Relaxed structures: P6/mmm YbSi2(11-20) on P-3m1 Mg3Sb2(10-11)

4 cells of YbSi2(11-20) on 3 of Mg3Sb2(10-11), with [1-10-2] along [1-10-1]; the film is strained by −1.2% and −2.0% in the plane and +1.7% along its normal. The learned potential PET-MAD placed the film on the substrate, for up to three pairs of terminations. DFT then relaxed up to 6 Å on each side of the interface, with the rest of the substrate held and the rest of the film rigid, and the same atoms of each slab alone.

The interface (63 Mg, 42 Sb, 48 Si and 24 Yb atoms), relaxed in r2SCAN+rVV10:
177
Lattice="-6.8386 -8.2143 0 6.8386 -8.2143 0 0 0 50.4" pbc="T T F"
Mg -0.003 -14.894 7.596
Mg -2.283 -6.68 7.596
Mg 2.276 -6.68 7.596
Sb -2.283 -13.355 7.966
Sb 2.276 -13.355 7.966
Sb -0.003 -5.14 7.966
Sb -2.283 -9.316 8.608
Sb 2.277 -9.316 8.608
Sb -0.003 -1.102 8.608
Mg -0.001 -11.308 8.651
Mg -2.28 -3.093 8.651
Mg 2.279 -3.094 8.651
Mg -4.563 -7.839 9.446
Mg -0.004 -7.839 9.446
Mg 4.555 -7.84 9.446
Mg -2.277 -13.094 10.797
Mg 2.282 -13.094 10.797
Mg 0.002 -4.879 10.797
Sb -0.001 -11.548 11.523
Sb -2.281 -3.334 11.523
Sb 2.278 -3.334 11.523
Mg -2.276 -9.432 11.73
Mg 2.284 -9.432 11.73
Mg 0.004 -1.218 11.73
Sb -4.559 -7.42 12.229
Sb 0 -7.42 12.229
Sb 4.559 -7.42 12.229
Mg 0 -14.12 12.9
Mg -2.279 -5.906 12.9
Mg 2.279 -5.906 12.9
Mg 0 -11.174 14.286
Mg -2.279 -2.959 14.286
Mg 2.28 -2.959 14.286
Sb -2.279 -9.659 14.957
Sb 2.28 -9.659 14.957
Sb 0 -1.445 14.957
Mg -4.559 -7.591 15.324
Mg 0 -7.591 15.324
Mg 4.559 -7.591 15.324
Sb 0 -13.737 15.691
Sb -2.279 -5.523 15.691
Sb 2.28 -5.523 15.691
Mg -2.279 -12.223 16.362
Mg 2.28 -12.223 16.362
Mg 0 -4.008 16.362
Mg -2.279 -9.276 17.748
Mg 2.28 -9.276 17.748
Mg 0 -1.062 17.748
Sb -4.559 -7.762 18.419
Sb 0 -7.762 18.419
Sb 4.559 -7.762 18.419
Mg 0 -13.908 18.786
Mg -2.279 -5.693 18.786
Mg 2.28 -5.693 18.786
Sb -2.279 -11.839 19.153
Sb 2.28 -11.839 19.153
Sb 0 -3.625 19.153
Mg -4.559 -10.325 19.824
Mg 0 -10.325 19.824
Mg 4.559 -10.325 19.824
Mg -4.559 -7.378 21.211
Mg 0 -7.378 21.211
Mg 4.559 -7.378 21.211
Sb 0 -14.078 21.882
Sb -2.279 -5.864 21.882
Sb 2.28 -5.864 21.882
Mg -2.28 -12.01 22.249
Mg 2.279 -12.01 22.249
Mg 0 -3.795 22.249
Sb -4.559 -9.941 22.616
Sb 0 -9.941 22.616
Sb 4.559 -9.941 22.616
Mg -2.279 -8.427 23.286
Mg 2.28 -8.427 23.286
Mg 0 -0.213 23.286
Mg 0 -13.695 24.673
Mg -2.28 -5.48 24.673
Mg 2.28 -5.48 24.673
Sb -2.28 -12.143 25.33
Sb 2.272 -12.21 25.376
Sb 0.008 -3.996 25.377
Mg -4.613 -10.12 25.77
Mg 0.054 -10.12 25.77
Mg 4.559 -10.187 25.907
Sb -0.015 -16.296 26.054
Sb -2.279 -8.058 26.093
Sb 2.295 -8.081 26.054
Mg 4.559 -6.509 26.652
Mg -4.6 -6.559 26.761
Mg 0.041 -6.559 26.762
Mg -2.279 -11.688 28.115
Mg 2.247 -11.787 28.177
Mg 0.034 -3.573 28.178
Sb 4.56 -10.402 28.971
Sb -4.595 -10.218 29.093
Sb 0.038 -10.218 29.093
Mg -2.279 -8.3 29.051
Mg 2.413 -8.286 29.079
Mg 6.706 -8.287 29.082
Sb 4.56 -6.204 29.386
Sb -4.667 -6.25 29.548
Sb 0.111 -6.25 29.549
Mg -0.099 -12.84 30.072
Mg 2.382 -4.624 30.073
Mg -2.279 -4.845 30.22
Si 3.378 -8.334 32.405
Si 5.754 -8.328 32.404
Si -1.099 -12.548 32.543
Si 3.395 -12.16 32.54
Yb 1.062 -10.352 32.472
Si -3.431 -8.344 32.488
Si -1.113 -8.346 32.488
Si 3.392 -4.325 32.543
Si -1.099 -3.951 32.538
Yb 1.231 -2.137 32.473
Yb 1.247 -14.51 32.635
Yb 1.048 -6.296 32.636
Si 2.314 -12.457 34.546
Yb -2.272 -10.403 34.55
Si -4.524 -8.358 34.534
Si -0.02 -8.353 34.533
Si 2.318 -8.338 34.493
Si -0.018 -4.234 34.546
Si -0.023 -0.121 34.492
Si 0.002 -12.429 34.552
Yb 4.567 -10.351 34.613
Yb -2.271 -6.267 34.555
Yb 4.566 -6.305 34.575
Si 2.293 -4.225 34.554
Si 5.722 -8.334 36.549
Yb 1.157 -14.503 36.575
Si -1.124 -12.46 36.564
Yb 1.146 -10.388 36.581
Si -3.423 -8.333 36.57
Si -1.121 -8.344 36.569
Si 3.412 -8.328 36.551
Yb 1.139 -6.289 36.575
Si -3.419 -4.207 36.575
Si -1.125 -4.218 36.574
Si 3.42 -4.232 36.566
Yb 1.15 -2.174 36.582
Si -0.004 -12.44 38.573
Si 2.303 -12.449 38.577
Yb -2.27 -10.391 38.558
Yb 4.568 -10.392 38.558
Si -4.536 -8.342 38.577
Si -0.004 -8.333 38.573
Si 2.303 -8.342 38.577
Yb -2.271 -6.284 38.558
Yb 4.568 -6.284 38.558
Si -0.004 -4.226 38.573
Si 2.303 -4.235 38.577
Si -0.004 -0.119 38.573
Yb 1.15 -14.5 40.636
Si -1.106 -12.442 40.631
Yb 1.15 -10.393 40.636
Si -3.432 -8.333 40.634
Si -1.106 -8.335 40.631
Si 3.407 -8.333 40.634
Si 5.732 -8.335 40.631
Yb 1.15 -6.286 40.636
Si -3.432 -4.226 40.634
Si -1.106 -4.228 40.631
Si 3.407 -4.226 40.634
Yb 1.15 -2.179 40.636
Si -0.012 -12.448 42.688
Si 2.313 -12.447 42.691
Yb -2.267 -10.394 42.71
Yb 4.571 -10.394 42.71
Si -4.526 -8.34 42.691
Si -0.012 -8.341 42.688
Si 2.313 -8.34 42.691
Yb -2.268 -6.287 42.71
Yb 4.571 -6.287 42.71
Si -0.012 -4.234 42.688
Si 2.313 -4.233 42.691
Si -0.012 -0.127 42.688

The strained slab of P6/mmm YbSi2(11-20) alone (48 Si and 24 Yb atoms), relaxed in r2SCAN+rVV10:
72
Lattice="-6.8386 -8.2143 0 6.8386 -8.2143 0 0 0 24" pbc="T T F"
Si -1.091 -12.453 6.898
Si -3.454 -8.347 6.899
Si -1.091 -8.344 6.898
Si 3.384 -8.346 6.899
Si 5.747 -8.346 6.898
Si -3.454 -4.237 6.899
Si -1.091 -4.24 6.898
Si 3.384 -4.238 6.899
Yb 1.147 -14.506 7.08
Yb 1.147 -10.399 7.08
Yb 1.147 -6.292 7.08
Yb 1.147 -2.185 7.08
Si -0.024 -12.451 8.966
Si 2.316 -12.453 8.967
Yb -2.273 -10.399 8.99
Yb 4.565 -10.399 8.99
Si -4.523 -8.345 8.967
Si -0.024 -8.345 8.966
Si 2.316 -8.346 8.967
Yb -2.273 -6.292 8.99
Yb 4.565 -6.292 8.99
Si -0.024 -4.236 8.966
Si 2.316 -4.239 8.967
Si -0.024 -0.13 8.966
Yb 1.146 -14.506 11.026
Si -1.122 -12.455 10.999
Yb 1.146 -10.398 11.026
Si -3.426 -8.343 11.002
Si -1.122 -8.347 10.999
Si 3.412 -8.342 11.002
Si 5.717 -8.348 10.999
Yb 1.146 -6.291 11.026
Si -3.426 -4.234 11.002
Si -1.122 -4.241 10.999
Si 3.412 -4.235 11.002
Yb 1.146 -2.184 11.026
Si 2.3 -12.456 13.017
Si -0.008 -12.447 13.013
Yb -2.274 -10.399 12.998
Yb 4.565 -10.399 12.998
Si -4.539 -8.349 13.017
Si -0.008 -8.34 13.013
Si 2.3 -8.349 13.017
Yb -2.274 -6.292 12.998
Yb 4.565 -6.292 12.998
Si -0.008 -4.233 13.013
Si 2.3 -4.242 13.017
Si -0.008 -0.126 13.013
Yb 1.147 -14.508 15.075
Si -1.11 -12.449 15.071
Yb 1.147 -10.401 15.075
Si -3.435 -8.34 15.073
Si -1.11 -8.342 15.071
Si 3.404 -8.34 15.073
Si 5.729 -8.342 15.071
Yb 1.147 -6.293 15.075
Si -3.435 -4.233 15.073
Si -1.11 -4.235 15.071
Si 3.404 -4.233 15.073
Yb 1.147 -2.186 15.075
Si -0.015 -12.455 17.128
Si 2.31 -12.455 17.13
Yb -2.271 -10.401 17.149
Yb 4.568 -10.402 17.149
Si -4.529 -8.348 17.13
Si -0.015 -8.348 17.128
Si 2.31 -8.348 17.13
Yb -2.271 -6.294 17.149
Yb 4.568 -6.294 17.149
Si -0.015 -4.241 17.128
Si 2.31 -4.24 17.13
Si -0.015 -0.134 17.128
